Relaxed structures from a DFT study of Al(CH3)2Cl adsorbed on Al-terminated θ-CuAl2(001) precovered with 2.2 acac per nm²

They can include metastable forms and reference structures, such as a clean host or a free molecule. Learned potentials proposed many of the starting structures, and made any amorphous part.

A slab (Al81C22ClCu30H34O8), relaxed in rev-vdW-DF2 with the first 60 atoms held:
176
Lattice="13.5152 0 0 0 13.5152 0 0 0 27.5" pbc="T T F"
Al 2.275 0.068 6
Al 5.474 0.428 6
Al 13.447 2.275 6
Al 3.131 2.635 6
Al 7.681 2.771 6
Al 10.88 3.131 6
Al 5.338 4.978 6
Al 8.537 5.338 6
Al 13.087 5.474 6
Al 2.771 5.834 6
Al 10.744 7.681 6
Al 0.428 8.041 6
Al 4.978 8.177 6
Al 8.177 8.537 6
Al 2.635 10.384 6
Al 5.834 10.744 6
Al 10.384 10.88 6
Al 0.068 11.24 6
Al 8.041 13.087 6
Al 11.24 13.447 6
Cu 0 0 7.218
Cu 9.461 1.352 7.218
Cu 5.406 2.703 7.218
Cu 1.352 4.055 7.218
Cu 10.812 5.406 7.218
Cu 6.758 6.758 7.218
Cu 2.703 8.109 7.218
Cu 12.164 9.461 7.218
Cu 8.109 10.812 7.218
Cu 4.055 12.164 7.218
Al 3.987 0.924 8.435
Al 7.186 1.284 8.435
Al 11.736 1.419 8.435
Al 1.419 1.779 8.435
Al 9.393 3.627 8.435
Al 12.591 3.987 8.435
Al 3.627 4.122 8.435
Al 6.826 4.482 8.435
Al 1.284 6.33 8.435
Al 4.482 6.69 8.435
Al 9.033 6.826 8.435
Al 12.232 7.186 8.435
Al 6.69 9.033 8.435
Al 9.889 9.393 8.435
Al 0.924 9.529 8.435
Al 4.122 9.889 8.435
Al 12.096 11.736 8.435
Al 1.779 12.096 8.435
Al 6.33 12.232 8.435
Al 9.529 12.591 8.435
Cu 0 0 9.653
Cu 9.461 1.352 9.653
Cu 5.406 2.703 9.653
Cu 1.352 4.055 9.653
Cu 10.812 5.406 9.653
Cu 6.758 6.758 9.653
Cu 2.703 8.109 9.653
Cu 12.164 9.461 9.653
Cu 8.109 10.812 9.653
Cu 4.055 12.164 9.653
Al 5.567 0.384 10.709
Al 13.416 2.275 10.742
Al 10.898 3.098 10.738
Al 2.281 0.136 10.823
Al 13.091 5.507 10.789
Al 2.787 5.804 10.837
Al 10.704 7.673 10.79
Al 0.423 8.054 10.774
Al 4.985 8.192 10.79
Al 5.804 10.701 10.787
Al 0.061 11.247 10.818
Al 3.16 2.752 10.947
Al 7.72 2.806 10.853
Al 5.353 4.972 10.856
Al 8.538 5.372 10.939
Al 8.134 8.521 10.873
Al 2.583 10.384 10.897
Al 10.412 10.893 10.881
Al 8.128 13.013 10.898
Al 11.267 13.437 10.94
Cu 0.053 0.024 12.136
Cu 5.434 2.74 12.119
Cu 1.296 4.099 12.057
Cu 10.786 5.361 12.117
Cu 2.693 8.089 12.096
Cu 12.172 9.423 12.14
Cu 3.931 12.164 12.115
Cu 9.458 1.203 12.215
Cu 6.792 6.744 12.171
Cu 8.126 10.75 12.166
Al 4.03 0.967 12.977
Al 7.07 1.091 12.985
Al 12.527 3.806 13.009
Al 4.483 6.67 12.966
Al 12.31 7.007 13.038
Al 9.842 9.108 13.033
Al 1.226 1.942 13.125
Al 9.509 3.481 13.065
Al 6.206 12.123 13.088
Al 6.533 9.073 13.223
Al 6.671 4.459 13.313
Al 3.98 9.906 13.286
Al 12.527 11.544 13.32
Al 11.72 1.3 13.377
Al 1.541 6.131 13.365
Al 0.746 8.73 13.393
Al 8.996 6.664 13.467
Al 1.839 12.406 13.475
Al 9.398 12.391 13.504
Al 3.87 4.3 14.053
O 2.718 1.597 14.165
O 8.251 4.105 14.287
O 0.61 11.269 14.285
O 11.148 12.278 14.341
O 5.656 4.547 14.9
O 2.284 5.32 14.944
C 1.142 10.013 14.9
C 11.42 0.081 15.041
C 3.164 2.696 15.129
C 8.601 5.354 15.072
O 2.735 12.544 15.115
C 2.63 10.177 15.204
H 10.684 4.742 15.326
O 8.656 12.331 15.288
H 5.014 1.615 15.519
H 0.039 13.297 15.499
H 10.72 9.661 15.596
C 3.176 11.412 15.595
H 3.029 9.307 15.743
Cl 7.129 9.304 15.684
C 10.228 0.564 15.77
H 7.055 0.962 15.75
C 1.58 4.478 15.774
H 13.226 5.526 15.803
C 8.986 0.061 15.896
C 1.96 3.182 15.858
C 9.812 5.028 15.938
C 6.149 5.412 15.873
C 7.453 5.757 15.923
H 12.835 9.622 16.024
H 5.159 12.107 16.01
C 12.594 13.468 16.003
C 4.147 2.019 16.071
H 10.382 1.545 16.232
H 4.341 6.511 16.243
C 0.394 9.764 16.201
C 7.836 0.783 16.512
C 0.446 5.105 16.512
H 10.097 5.917 16.523
Al 8.594 10.885 16.503
C 4.363 11.52 16.5
H 12.681 0.893 16.57
H 3.665 1.187 16.613
H 1.435 2.516 16.556
H 9.586 4.206 16.643
C 10.32 9.964 16.578
H 7.72 6.473 16.704
H 0.777 8.848 16.678
H 12.43 12.65 16.727
H 4.539 2.743 16.801
C 5.103 5.937 16.802
H 4.761 10.542 16.794
H 8.155 1.759 16.904
H 0.529 10.603 16.909
H 0.807 5.944 17.13
H 11.081 10.599 17.059
H 13.456 4.373 17.156
H 10.221 9.046 17.183
H 7.368 0.206 17.321
H 4.573 5.114 17.311
H 4.062 12.079 17.402
H 5.547 6.593 17.562
C 7.779 11.384 18.222
H 6.742 11.749 18.165
H 8.371 12.136 18.768
H 7.761 10.477 18.851

A slab (Al81C22ClCu30H34O8), relaxed in rev-vdW-DF2 with the first 60 atoms held:
176
Lattice="13.5152 0 0 0 13.5152 0 0 0 27.5" pbc="T T F"
Al 2.275 0.068 6
Al 5.474 0.428 6
Al 13.447 2.275 6
Al 3.131 2.635 6
Al 7.681 2.771 6
Al 10.88 3.131 6
Al 5.338 4.978 6
Al 8.537 5.338 6
Al 13.087 5.474 6
Al 2.771 5.834 6
Al 10.744 7.681 6
Al 0.428 8.041 6
Al 4.978 8.177 6
Al 8.177 8.537 6
Al 2.635 10.384 6
Al 5.834 10.744 6
Al 10.384 10.88 6
Al 0.068 11.24 6
Al 8.041 13.087 6
Al 11.24 13.447 6
Cu 0 0 7.218
Cu 9.461 1.352 7.218
Cu 5.406 2.703 7.218
Cu 1.352 4.055 7.218
Cu 10.812 5.406 7.218
Cu 6.758 6.758 7.218
Cu 2.703 8.109 7.218
Cu 12.164 9.461 7.218
Cu 8.109 10.812 7.218
Cu 4.055 12.164 7.218
Al 3.987 0.924 8.435
Al 7.186 1.284 8.435
Al 11.736 1.419 8.435
Al 1.419 1.779 8.435
Al 9.393 3.627 8.435
Al 12.591 3.987 8.435
Al 3.627 4.122 8.435
Al 6.826 4.482 8.435
Al 1.284 6.33 8.435
Al 4.482 6.69 8.435
Al 9.033 6.826 8.435
Al 12.232 7.186 8.435
Al 6.69 9.033 8.435
Al 9.889 9.393 8.435
Al 0.924 9.529 8.435
Al 4.122 9.889 8.435
Al 12.096 11.736 8.435
Al 1.779 12.096 8.435
Al 6.33 12.232 8.435
Al 9.529 12.591 8.435
Cu 0 0 9.653
Cu 9.461 1.352 9.653
Cu 5.406 2.703 9.653
Cu 1.352 4.055 9.653
Cu 10.812 5.406 9.653
Cu 6.758 6.758 9.653
Cu 2.703 8.109 9.653
Cu 12.164 9.461 9.653
Cu 8.109 10.812 9.653
Cu 4.055 12.164 9.653
Al 5.565 0.382 10.712
Al 13.425 2.273 10.749
Al 10.905 3.1 10.72
Al 2.28 0.14 10.826
Al 13.097 5.518 10.783
Al 2.779 5.806 10.848
Al 10.709 7.674 10.792
Al 0.426 8.062 10.773
Al 4.978 8.171 10.813
Al 5.797 10.685 10.783
Al 0.062 11.249 10.821
Al 3.158 2.748 10.942
Al 7.731 2.801 10.867
Al 5.347 4.971 10.863
Al 8.544 5.368 10.94
Al 8.133 8.515 10.877
Al 2.583 10.374 10.903
Al 10.41 10.891 10.875
Al 8.127 13.007 10.896
Al 11.269 13.435 10.937
Cu 0.051 0.031 12.14
Cu 5.439 2.723 12.117
Cu 1.295 4.101 12.053
Cu 10.802 5.368 12.103
Cu 2.692 8.069 12.11
Cu 12.169 9.432 12.134
Cu 3.924 12.161 12.114
Cu 9.461 1.192 12.21
Cu 6.791 6.733 12.178
Cu 8.121 10.742 12.165
Al 4.019 0.963 12.976
Al 7.077 1.065 12.982
Al 12.533 3.813 12.999
Al 4.465 6.633 13.002
Al 12.306 7.021 13.04
Al 9.845 9.116 13.034
Al 9.638 3.446 13.104
Al 6.197 12.105 13.087
Al 1.2 1.961 13.16
Al 6.531 9.061 13.23
Al 6.813 4.409 13.251
Al 3.979 9.902 13.29
Al 12.522 11.545 13.323
Al 11.717 1.295 13.383
Al 1.524 6.111 13.41
Al 0.742 8.733 13.388
Al 9.017 6.666 13.457
Al 1.83 12.407 13.472
Al 9.389 12.382 13.508
Al 4.053 4.15 13.888
O 2.716 1.619 14.155
O 8.363 4.08 14.286
O 0.604 11.273 14.288
O 11.14 12.276 14.341
O 5.776 4.441 14.819
C 1.138 10.015 14.897
C 11.411 0.077 15.046
O 2.038 5.456 15.039
C 3.147 2.758 15.106
C 8.658 5.349 15.062
O 2.73 12.552 15.106
C 2.624 10.184 15.206
H 10.754 4.811 15.341
O 8.645 12.326 15.289
H 0.028 13.291 15.509
H 4.976 1.651 15.561
H 10.709 9.654 15.604
C 3.171 11.421 15.589
H 7.064 1.002 15.727
H 3.023 9.316 15.748
Cl 7.128 9.29 15.687
C 10.215 0.56 15.772
C 1.916 3.221 15.799
C 1.446 4.497 15.776
C 6.195 5.328 15.807
C 8.974 0.057 15.895
C 9.869 5.075 15.942
H 13.018 5.391 15.89
C 7.484 5.719 15.892
H 12.829 9.612 16.014
H 5.154 12.118 15.995
C 12.582 13.461 16.011
C 4.099 2.076 16.081
H 4.292 6.275 16.127
H 10.369 1.542 16.234
C 0.388 9.754 16.195
C 7.822 0.784 16.503
H 1.421 2.509 16.475
H 10.119 5.978 16.521
Al 8.584 10.88 16.508
C 4.36 11.532 16.49
H 12.668 0.886 16.58
H 3.586 1.258 16.615
C 0.255 4.948 16.566
C 10.313 9.966 16.585
H 9.665 4.253 16.655
C 5.106 5.807 16.71
H 7.711 6.446 16.675
H 0.77 8.832 16.663
H 12.415 12.643 16.733
H 4.478 2.8 16.817
H 4.759 10.555 16.787
H 8.149 1.74 16.933
H 0.521 10.586 16.91
H 13.31 4.122 17.125
H 11.076 10.609 17.055
H 10.222 9.054 17.201
H 7.32 0.191 17.28
H 4.651 4.972 17.269
H 0.549 5.743 17.27
H 5.492 6.54 17.43
H 4.063 12.095 17.391
C 7.766 11.388 18.222
H 6.726 11.742 18.163
H 8.351 12.154 18.758
H 7.759 10.489 18.863

A slab (Al81C22ClCu30H34O8), relaxed in rev-vdW-DF2 with the first 60 atoms held:
176
Lattice="13.5152 0 0 0 13.5152 0 0 0 27.5" pbc="T T F"
Al 2.275 0.068 6
Al 5.474 0.428 6
Al 13.447 2.275 6
Al 3.131 2.635 6
Al 7.681 2.771 6
Al 10.88 3.131 6
Al 5.338 4.978 6
Al 8.537 5.338 6
Al 13.087 5.474 6
Al 2.771 5.834 6
Al 10.744 7.681 6
Al 0.428 8.041 6
Al 4.978 8.177 6
Al 8.177 8.537 6
Al 2.635 10.384 6
Al 5.834 10.744 6
Al 10.384 10.88 6
Al 0.068 11.24 6
Al 8.041 13.087 6
Al 11.24 13.447 6
Cu 0 0 7.218
Cu 9.461 1.352 7.218
Cu 5.406 2.703 7.218
Cu 1.352 4.055 7.218
Cu 10.812 5.406 7.218
Cu 6.758 6.758 7.218
Cu 2.703 8.109 7.218
Cu 12.164 9.461 7.218
Cu 8.109 10.812 7.218
Cu 4.055 12.164 7.218
Al 3.987 0.924 8.435
Al 7.186 1.284 8.435
Al 11.736 1.419 8.435
Al 1.419 1.779 8.435
Al 9.393 3.627 8.435
Al 12.591 3.987 8.435
Al 3.627 4.122 8.435
Al 6.826 4.482 8.435
Al 1.284 6.33 8.435
Al 4.482 6.69 8.435
Al 9.033 6.826 8.435
Al 12.232 7.186 8.435
Al 6.69 9.033 8.435
Al 9.889 9.393 8.435
Al 0.924 9.529 8.435
Al 4.122 9.889 8.435
Al 12.096 11.736 8.435
Al 1.779 12.096 8.435
Al 6.33 12.232 8.435
Al 9.529 12.591 8.435
Cu 0 0 9.653
Cu 9.461 1.352 9.653
Cu 5.406 2.703 9.653
Cu 1.352 4.055 9.653
Cu 10.812 5.406 9.653
Cu 6.758 6.758 9.653
Cu 2.703 8.109 9.653
Cu 12.164 9.461 9.653
Cu 8.109 10.812 9.653
Cu 4.055 12.164 9.653
Al 5.524 0.426 10.742
Al 13.387 2.314 10.718
Al 5.251 5.006 10.684
Al 0.142 11.234 10.738
Al 10.871 3.153 10.765
Al 8.504 5.265 10.81
Al 0.423 8.03 10.781
Al 8.227 8.547 10.791
Al 10.399 10.92 10.819
Al 3.13 2.606 10.853
Al 13.081 5.49 10.885
Al 2.725 5.901 10.914
Al 10.797 7.696 10.887
Al 4.986 8.184 10.899
Al 2.702 10.396 10.905
Al 5.848 10.696 10.863
Al 8.103 13.106 10.87
Al 11.239 13.423 10.863
Al 2.275 13.511 10.921
Al 7.655 2.701 10.958
Cu 6.735 6.767 12.02
Cu 12.205 9.495 12.038
Cu 9.502 1.383 12.096
Cu 5.407 2.668 12.133
Cu 4.1 12.161 12.085
Cu 13.505 13.485 12.117
Cu 10.799 5.466 12.226
Cu 2.805 8.196 12.205
Cu 8.15 10.877 12.164
Cu 1.375 4.141 12.31
Al 1.415 1.765 12.914
Al 11.851 1.657 12.959
Al 3.823 4.354 12.991
Al 6.682 4.591 13.023
Al 9.016 6.976 12.963
Al 0.926 9.67 13.036
Al 6.381 12.466 12.971
Al 9.481 3.61 13.136
Al 1.082 6.621 13.076
Al 4.232 0.833 13.227
Al 7.034 8.959 13.224
Al 10.04 9.588 13.185
Al 12.353 11.645 13.191
Al 12.573 4.146 13.36
Al 4.612 6.816 13.425
Al 12.069 7.378 13.414
Al 4.146 10.015 13.42
Al 9.442 12.785 13.387
Al 1.923 12.079 13.522
Al 7.326 1.338 13.612
O 2.644 1.218 14.177
O 7.996 4.045 14.219
O 5.603 9.191 14.35
O 10.839 11.896 14.264
O 8.183 7.982 14.437
O 8.772 0.26 14.843
Al 1.351 4.235 14.857
C 10.395 10.541 14.946
O 3.488 10.977 14.862
C 7.639 2.79 15.037
C 2.253 13.482 14.979
O 11.681 7.828 15.113
C 5.198 7.907 15.097
H 0.22 0.693 15.308
H 8.325 11.23 15.266
H 5.616 3.518 15.438
H 11.869 4.581 15.436
Cl 1.687 6.446 15.392
C 12.88 4.17 15.628
C 7.675 7.324 15.559
H 11.36 0.306 15.745
C 9.384 1.151 15.669
H 3.241 8.704 15.712
C 4.056 11.913 15.655
C 3.483 13.142 15.732
C 8.879 2.408 15.761
H 9.292 5.931 15.796
C 6.354 7.301 15.81
C 11.528 10.115 15.794
C 9.185 10.826 15.825
H 6.031 11.057 15.78
C 1.085 0.324 15.887
C 12.032 8.857 15.904
H 12.739 3.146 16.008
C 6.52 3.191 15.981
H 3.018 2.579 16.08
C 4.153 8.272 16.141
C 2.504 3.518 16.306
H 8.865 9.87 16.267
H 3.901 0.36 16.434
C 10.586 0.692 16.428
H 13.237 4.818 16.45
C 8.732 6.677 16.39
C 5.3 11.574 16.418
H 0.758 12.926 16.412
H 9.327 3.108 16.479
H 3.264 4.285 16.529
H 1.353 1.076 16.647
H 6.235 2.324 16.599
H 0.503 8.373 16.577
H 11.857 10.838 16.554
H 6.833 4.007 16.658
H 6.064 6.744 16.706
H 3.865 7.357 16.674
H 9.469 7.419 16.737
H 9.42 11.518 16.651
H 5.753 12.489 16.824
H 4.565 8.978 16.88
H 11.001 1.52 17.019
C 13.012 8.524 16.993
H 10.332 13.379 17.109
H 1.901 3.378 17.22
H 8.291 6.169 17.258
H 5.078 10.895 17.256
H 12.725 7.581 17.483
H 13.059 9.323 17.744

A slab (Al81C22ClCu30H34O8), relaxed in rev-vdW-DF2 with the first 60 atoms held:
176
Lattice="13.5152 0 0 0 13.5152 0 0 0 27.5" pbc="T T F"
Al 2.275 0.068 6
Al 5.474 0.428 6
Al 13.447 2.275 6
Al 3.131 2.635 6
Al 7.681 2.771 6
Al 10.88 3.131 6
Al 5.338 4.978 6
Al 8.537 5.338 6
Al 13.087 5.474 6
Al 2.771 5.834 6
Al 10.744 7.681 6
Al 0.428 8.041 6
Al 4.978 8.177 6
Al 8.177 8.537 6
Al 2.635 10.384 6
Al 5.834 10.744 6
Al 10.384 10.88 6
Al 0.068 11.24 6
Al 8.041 13.087 6
Al 11.24 13.447 6
Cu 0 0 7.218
Cu 9.461 1.352 7.218
Cu 5.406 2.703 7.218
Cu 1.352 4.055 7.218
Cu 10.812 5.406 7.218
Cu 6.758 6.758 7.218
Cu 2.703 8.109 7.218
Cu 12.164 9.461 7.218
Cu 8.109 10.812 7.218
Cu 4.055 12.164 7.218
Al 3.987 0.924 8.435
Al 7.186 1.284 8.435
Al 11.736 1.419 8.435
Al 1.419 1.779 8.435
Al 9.393 3.627 8.435
Al 12.591 3.987 8.435
Al 3.627 4.122 8.435
Al 6.826 4.482 8.435
Al 1.284 6.33 8.435
Al 4.482 6.69 8.435
Al 9.033 6.826 8.435
Al 12.232 7.186 8.435
Al 6.69 9.033 8.435
Al 9.889 9.393 8.435
Al 0.924 9.529 8.435
Al 4.122 9.889 8.435
Al 12.096 11.736 8.435
Al 1.779 12.096 8.435
Al 6.33 12.232 8.435
Al 9.529 12.591 8.435
Cu 0 0 9.653
Cu 9.461 1.352 9.653
Cu 5.406 2.703 9.653
Cu 1.352 4.055 9.653
Cu 10.812 5.406 9.653
Cu 6.758 6.758 9.653
Cu 2.703 8.109 9.653
Cu 12.164 9.461 9.653
Cu 8.109 10.812 9.653
Cu 4.055 12.164 9.653
Al 3.095 2.601 10.735
Al 2.256 0.067 10.797
Al 5.532 0.378 10.785
Al 13.425 2.279 10.825
Al 7.69 2.796 10.833
Al 10.919 3.101 10.8
Al 5.328 5.013 10.846
Al 2.729 5.843 10.825
Al 10.71 7.678 10.762
Al 0.431 8.01 10.797
Al 5.018 8.202 10.812
Al 8.139 8.567 10.848
Al 10.382 10.921 10.802
Al 0.167 11.173 10.774
Al 8.533 5.348 10.904
Al 13.054 5.498 10.934
Al 2.701 10.321 10.916
Al 5.824 10.759 10.919
Al 8.11 13.045 10.868
Al 11.248 13.513 10.896
Cu 5.431 2.695 12.118
Cu 1.296 4.134 12.107
Cu 10.784 5.334 12.136
Cu 6.843 6.788 12.112
Cu 2.81 8.066 12.109
Cu 12.174 9.428 12.143
Cu 3.992 12.159 12.071
Cu 0.008 13.472 12.138
Cu 9.44 1.285 12.177
Cu 8.062 10.821 12.219
Al 11.954 11.741 12.905
Al 3.815 0.978 12.964
Al 7.07 1.068 12.978
Al 9.345 3.539 13.036
Al 3.584 4.042 12.97
Al 9.77 9.202 13.001
Al 1.329 1.842 13.127
Al 1.751 12.002 13.112
Al 4.628 6.636 13.202
Al 12.633 4.007 13.318
Al 6.545 4.532 13.299
Al 11.646 7.277 13.33
Al 0.831 9.017 13.276
Al 6.59 9.037 13.262
Al 11.74 1.432 13.372
Al 4.057 9.885 13.394
Al 6.049 12.147 13.435
Al 8.962 6.63 13.473
Al 1.899 6.182 13.553
Al 9.055 12.581 13.593
O 1.43 10.495 14.222
O 10.845 12.391 14.231
O 8.059 4.136 14.296
O 0.694 7.43 14.262
O 5.589 5.496 14.609
C 12.942 6.952 14.884
C 11.324 0.096 14.964
C 2.792 10.404 14.958
C 8.537 5.361 15.093
O 5.325 11.95 15.092
O 1.94 5.286 15.181
H 13.379 12.911 15.184
H 10.472 4.389 15.304
C 13.085 5.5 15.293
O 8.505 12.546 15.424
C 2.988 11.783 15.496
C 0.775 4.89 15.641
C 4.193 12.423 15.614
H 4.795 0.969 15.725
Cl 7.32 9.329 15.669
C 10.238 0.664 15.79
C 6.151 5.941 15.793
H 2.453 8.383 15.753
C 12.534 13.239 15.811
H 7.165 1.395 15.94
C 9.697 4.857 15.933
H 12.225 5.141 15.86
H 12.636 8.881 15.85
C 8.972 0.25 15.994
H 1.312 2.839 15.954
C 7.476 5.865 16.001
H 10.785 10.264 16.004
C 12.696 7.814 16.117
C 2.636 9.412 16.099
H 2.153 12.199 16.08
H 10.499 1.621 16.258
H 4.651 7.382 16.274
C 4.317 0.204 16.363
H 12.871 0.607 16.378
C 0.822 3.663 16.503
H 10.156 5.695 16.48
H 12.292 12.438 16.529
H 11.74 7.546 16.593
H 3.339 0.576 16.696
C 7.916 1.054 16.677
H 9.35 4.11 16.671
C 5.15 6.512 16.737
H 3.567 9.421 16.688
Al 8.418 11.11 16.657
H 13.34 3.343 16.831
H 1.806 9.707 16.768
H 13.505 7.681 16.859
C 10.231 10.416 16.943
H 4.362 5.777 16.966
H 7.839 6.256 16.956
H 4.97 0.071 17.24
H 8.354 1.943 17.15
H 7.383 0.467 17.436
H 1.445 3.874 17.388
H 10.181 9.444 17.461
H 10.834 11.089 17.576
H 5.626 6.848 17.667
H 6.248 11.796 17.912
C 7.269 11.503 18.201
H 7.178 10.58 18.8
H 7.675 12.275 18.874

A slab (Al81C22ClCu30H34O8), relaxed in rev-vdW-DF2 with the first 60 atoms held:
176
Lattice="13.5152 0 0 0 13.5152 0 0 0 27.5" pbc="T T F"
Al 2.275 0.068 6
Al 5.474 0.428 6
Al 13.447 2.275 6
Al 3.131 2.635 6
Al 7.681 2.771 6
Al 10.88 3.131 6
Al 5.338 4.978 6
Al 8.537 5.338 6
Al 13.087 5.474 6
Al 2.771 5.834 6
Al 10.744 7.681 6
Al 0.428 8.041 6
Al 4.978 8.177 6
Al 8.177 8.537 6
Al 2.635 10.384 6
Al 5.834 10.744 6
Al 10.384 10.88 6
Al 0.068 11.24 6
Al 8.041 13.087 6
Al 11.24 13.447 6
Cu 0 0 7.218
Cu 9.461 1.352 7.218
Cu 5.406 2.703 7.218
Cu 1.352 4.055 7.218
Cu 10.812 5.406 7.218
Cu 6.758 6.758 7.218
Cu 2.703 8.109 7.218
Cu 12.164 9.461 7.218
Cu 8.109 10.812 7.218
Cu 4.055 12.164 7.218
Al 3.987 0.924 8.435
Al 7.186 1.284 8.435
Al 11.736 1.419 8.435
Al 1.419 1.779 8.435
Al 9.393 3.627 8.435
Al 12.591 3.987 8.435
Al 3.627 4.122 8.435
Al 6.826 4.482 8.435
Al 1.284 6.33 8.435
Al 4.482 6.69 8.435
Al 9.033 6.826 8.435
Al 12.232 7.186 8.435
Al 6.69 9.033 8.435
Al 9.889 9.393 8.435
Al 0.924 9.529 8.435
Al 4.122 9.889 8.435
Al 12.096 11.736 8.435
Al 1.779 12.096 8.435
Al 6.33 12.232 8.435
Al 9.529 12.591 8.435
Cu 0 0 9.653
Cu 9.461 1.352 9.653
Cu 5.406 2.703 9.653
Cu 1.352 4.055 9.653
Cu 10.812 5.406 9.653
Cu 6.758 6.758 9.653
Cu 2.703 8.109 9.653
Cu 12.164 9.461 9.653
Cu 8.109 10.812 9.653
Cu 4.055 12.164 9.653
Al 2.777 5.829 10.746
Al 2.275 0.05 10.78
Al 5.499 0.402 10.808
Al 3.101 2.602 10.818
Al 7.705 2.801 10.815
Al 5.323 5.005 10.804
Al 8.535 5.351 10.777
Al 10.635 7.687 10.783
Al 0.42 7.915 10.772
Al 10.394 10.998 10.768
Al 0.182 11.229 10.773
Al 8.051 13.091 10.777
Al 11.271 0.053 10.92
Al 13.439 2.268 10.934
Al 10.885 3.133 10.933
Al 13.053 5.341 10.926
Al 4.981 8.191 10.92
Al 8.061 8.57 10.915
Al 2.754 10.356 10.916
Al 5.838 10.744 10.932
Cu 9.429 1.383 12.074
Cu 5.397 2.71 12.114
Cu 1.373 4.013 12.087
Cu 6.723 6.74 12.078
Cu 4.086 12.187 12.078
Cu 10.797 5.402 12.187
Cu 2.722 8.109 12.172
Cu 12.165 9.446 12.182
Cu 8.101 10.833 12.183
Cu 0.011 13.514 12.185
Al 9.838 9.243 12.942
Al 0.973 9.681 12.942
Al 11.934 11.775 12.943
Al 3.862 0.992 13.012
Al 7.099 1.153 13.009
Al 3.71 4.302 12.973
Al 6.947 4.416 13.016
Al 12.423 7.12 12.958
Al 1.673 6.17 13.233
Al 8.844 6.445 13.297
Al 1.967 12.485 13.315
Al 9.133 12.783 13.308
Al 11.642 1.444 13.398
Al 1.336 1.829 13.38
Al 9.47 3.558 13.384
Al 12.653 3.954 13.407
Al 4.564 6.818 13.4
Al 6.667 8.963 13.385
Al 4.154 9.977 13.4
Al 6.255 12.145 13.398
O 0.142 6.477 14.243
O 9.226 8.025 14.218
O 1.579 10.897 14.218
O 10.715 12.387 14.213
C 11.13 0.178 14.964
O 0.877 2.537 14.993
O 9.916 2.86 14.996
C 13.116 5.213 15.003
O 5.221 7.233 15.034
C 7.919 8.449 14.96
C 2.885 10.48 14.965
O 5.567 11.682 15.01
H 11.249 6.319 15.214
H 2.052 8.501 15.388
H 8.761 10.423 15.383
H 13.102 12.86 15.4
H 3.491 3.286 15.457
C 9.891 0.593 15.682
C 9.381 1.858 15.71
C 1.4 3.529 15.707
C 6.234 6.718 15.745
C 7.499 7.225 15.698
C 3.3 11.709 15.698
C 4.567 12.212 15.732
C 0.76 4.742 15.834
C 11.977 5.771 15.837
H 5.315 0.694 15.935
H 7.402 2.654 15.911
C 2.467 9.374 15.921
C 8.338 9.554 15.916
C 12.225 13.274 15.928
H 5.503 4.719 15.962
C 2.759 3.277 16.29
H 11.425 4.954 16.316
H 1.263 5.506 16.443
H 8.236 6.791 16.39
H 2.569 12.143 16.396
H 9.455 13.378 16.38
H 12.575 0.632 16.501
H 3.351 9.027 16.479
H 7.453 9.908 16.467
C 8.202 2.24 16.552
C 5.872 5.542 16.6
H 12.346 6.465 16.615
H 9.087 9.192 16.643
H 1.713 9.735 16.644
H 11.859 12.515 16.643
C 4.946 13.389 16.578
H 2.807 2.288 16.76
H 3.054 4.05 17.011
H 7.807 1.386 17.116
H 4.102 0.237 17.178
H 11.316 2.895 17.213
H 6.725 5.182 17.189
H 5.776 13.115 17.25
H 8.494 3.035 17.256
H 5.048 5.811 17.281
C 11.615 3.318 18.183
Al 0.032 3.608 18.329
H 11.019 4.226 18.363
Cl 1.005 1.691 18.606
H 0.48 6.085 18.921
H 11.343 2.575 18.952
H 1.997 5.158 19.015
C 0.915 5.117 19.215
H 0.797 5.023 20.307
